Relaxed point defects in AlTaO4 (Pbcn)

Each is one defect in a periodic cell, named by the atoms that it adds and removes. Nearby atoms may have rearranged, and its site needn't be the most stable one. Unless it was free, the lattice is the bulk crystal's, which may come from another functional.

Li in place of one Al atom (Al15LiO64Ta16, charge -2), loosely relaxed in r2SCAN:
96
Lattice="0 0 -9.5181 8.9454 0 -4.7591 0 -11.2861 0" pbc="T T T"
Li 8.943 -10.561 -13.092
Ta 6.722 -1.882 -13.093
O 7.753 -6.277 -12.275
O 7.725 -3.545 -12.292
O 7.89 -9.073 -12.235
O 7.839 -0.744 -12.193
O 5.505 -10.646 -11.534
O 5.678 -7.734 -11.494
O 5.673 -4.996 -11.535
O 5.462 -2.126 -11.516
Ta 2.222 -9.389 -10.677
Ta 6.725 -9.388 -10.741
Al 2.23 -6.374 -10.699
Al 6.717 -6.374 -10.722
Ta 4.473 -3.742 -10.71
Ta 8.941 -3.744 -10.722
Al 4.474 -0.738 -10.71
Al 8.944 -0.71 -10.741
O 3.443 -10.646 -9.885
O 7.903 -10.638 -9.874
O 3.269 -7.736 -9.926
O 7.713 -7.739 -9.891
O 3.273 -4.995 -9.886
O 7.753 -4.996 -9.884
O 3.486 -2.126 -9.904
O 7.944 -2.12 -9.894
O 1.057 -9.073 -9.186
O 5.674 -6.269 -9.16
O 1.109 -0.745 -9.229
O 5.521 -0.65 -9.157
O 5.477 -9.165 -9.127
O 1.194 -6.277 -9.146
O 1.223 -3.546 -9.129
O 5.705 -3.535 -9.13
Al 4.481 -10.545 -8.33
Ta 0.001 -7.605 -8.33
Ta 4.492 -7.54 -8.338
Al 2.233 -4.924 -8.329
Al 6.714 -4.912 -8.331
Ta 2.223 -1.881 -8.326
Ta 6.724 -1.899 -8.331
O 3.457 -9.169 -7.542
O 7.938 -9.167 -7.537
O 3.277 -6.293 -7.505
O 7.751 -6.279 -7.504
O 3.258 -3.557 -7.528
O 7.719 -3.535 -7.526
O 7.918 -0.658 -7.513
O 3.449 -0.636 -7.507
O 5.506 -10.636 -6.784
O 5.685 -7.731 -6.769
O 1.203 -4.998 -6.766
O 5.67 -4.996 -6.779
O 1.083 -10.672 -6.687
O 1.234 -7.75 -6.74
O 1.015 -2.121 -6.741
O 5.486 -2.11 -6.746
Ta 2.211 -9.409 -5.982
Al 6.699 -6.38 -5.956
Ta 4.473 -3.748 -5.95
Al 4.473 -0.717 -5.95
Ta 6.731 -9.406 -5.922
Al 2.246 -6.381 -5.947
O 7.865 -10.672 -5.215
O 7.713 -7.749 -5.163
O 3.46 -2.11 -5.156
O 7.931 -2.12 -5.161
O 3.44 -10.635 -5.117
O 3.26 -7.733 -5.134
O 3.275 -4.997 -5.124
O 7.744 -4.998 -5.137
O 1.01 -9.167 -4.364
O 5.489 -9.168 -4.359
O 1.196 -6.279 -4.398
O 5.67 -6.292 -4.397
O 5.688 -3.558 -4.376
O 1.228 -3.536 -4.376
O 1.029 -0.659 -4.389
O 5.5 -0.636 -4.396
Al 0.002 -10.549 -3.571
Al 4.467 -10.545 -3.571
Ta 0.001 -7.545 -3.573
Ta 4.454 -7.539 -3.564
Al 2.233 -4.912 -3.571
Al 6.714 -4.923 -3.573
Ta 2.224 -1.899 -3.571
O 3.469 -9.166 -2.774
O 3.242 -3.534 -2.772
O 3.272 -6.269 -2.742
O 3.426 -0.65 -2.744
O 1.044 -10.638 -2.026
O 1.234 -7.74 -2.01
O 1.194 -4.996 -2.018
O 1.004 -2.121 -2.009
Ta 0.006 -3.742 -1.179
Al 0.005 -0.712 -1.162

Li in place of one Al atom (Al15LiO64Ta16), loosely relaxed in r2SCAN:
96
Lattice="0 0 -9.5181 8.9454 0 -4.7591 0 -11.2861 0" pbc="T T T"
Li 8.94 -10.665 -13.284
Al 6.73 -4.937 -13.09
O 7.786 -6.335 -12.28
O 7.719 -3.556 -12.296
O 7.809 -0.748 -12.213
O 8.389 -9.389 -11.961
O 5.528 -10.611 -11.518
O 5.802 -7.828 -11.538
O 5.688 -5.04 -11.535
O 5.462 -2.124 -11.521
Ta 2.229 -9.409 -10.702
Al 2.283 -6.371 -10.726
Al 6.768 -6.384 -10.719
Ta 4.493 -3.739 -10.736
Ta 8.932 -3.728 -10.726
Al 4.466 -0.751 -10.708
Al 8.823 -0.746 -10.721
Ta 6.652 -9.419 -10.532
O 3.441 -10.643 -9.885
O 7.717 -7.775 -9.891
O 3.31 -7.742 -9.933
O 3.29 -4.998 -9.897
O 7.77 -5.01 -9.884
O 3.484 -2.134 -9.904
O 7.908 -2.142 -9.893
O 7.851 -10.699 -9.81
O 1.102 -0.748 -9.258
O 1.077 -9.063 -9.214
O 1.229 -6.271 -9.167
O 5.687 -6.307 -9.174
O 5.47 -9.205 -9.068
O 5.701 -3.55 -9.135
O 1.219 -3.544 -9.143
O 5.485 -0.651 -9.138
Ta 0.111 -7.553 -8.379
Ta 2.206 -1.896 -8.351
Al 4.409 -10.571 -8.297
Ta 4.461 -7.491 -8.306
Al 2.256 -4.875 -8.346
Al 6.709 -4.92 -8.335
Ta 6.691 -1.907 -8.32
O 3.421 -9.155 -7.534
O 7.936 -9.167 -7.54
O 7.748 -6.296 -7.491
O 3.281 -6.247 -7.502
O 3.256 -3.534 -7.528
O 7.709 -3.548 -7.527
O 7.921 -0.677 -7.53
O 3.355 -0.599 -7.47
O 5.468 -10.648 -6.779
O 0.628 -10.21 -6.792
O 1.263 -7.671 -6.751
O 5.68 -7.745 -6.766
O 1.201 -4.964 -6.794
O 5.667 -5.014 -6.779
O 0.98 -2.051 -6.755
O 5.466 -2.105 -6.746
Ta 6.724 -9.432 -5.953
Al 2.223 -6.299 -5.951
Ta 8.942 -3.76 -5.962
Ta 4.482 -3.749 -5.955
Al 8.943 -0.749 -5.954
Ta 2.289 -9.252 -5.888
Al 6.706 -6.398 -5.946
Al 4.448 -0.729 -5.948
O 7.845 -10.703 -5.255
O 3.237 -7.734 -5.157
O 3.452 -2.109 -5.154
O 7.929 -2.142 -5.173
O 3.392 -10.612 -5.139
O 7.713 -7.805 -5.099
O 3.276 -4.994 -5.122
O 7.76 -5.032 -5.134
O 1.042 -0.612 -4.482
O 1.009 -9.163 -4.353
O 5.478 -9.182 -4.373
O 1.199 -6.272 -4.396
O 5.677 -6.316 -4.399
O 5.69 -3.577 -4.376
O 1.228 -3.522 -4.389
O 5.479 -0.633 -4.399
Al 0.012 -10.561 -3.564
Al 4.48 -10.557 -3.563
Al 2.242 -4.892 -3.573
Ta 2.219 -1.882 -3.594
Ta 6.708 -1.895 -3.605
Ta 4.524 -7.56 -3.522
Ta 0.019 -7.528 -3.541
O 3.478 -9.16 -2.784
O 3.308 -6.288 -2.764
O 3.246 -3.522 -2.782
O 3.425 -0.634 -2.75
O 1.05 -10.652 -2.039
O 1.253 -7.734 -2.014
O 1.212 -5.008 -2.023
O 0.999 -2.13 -2.041
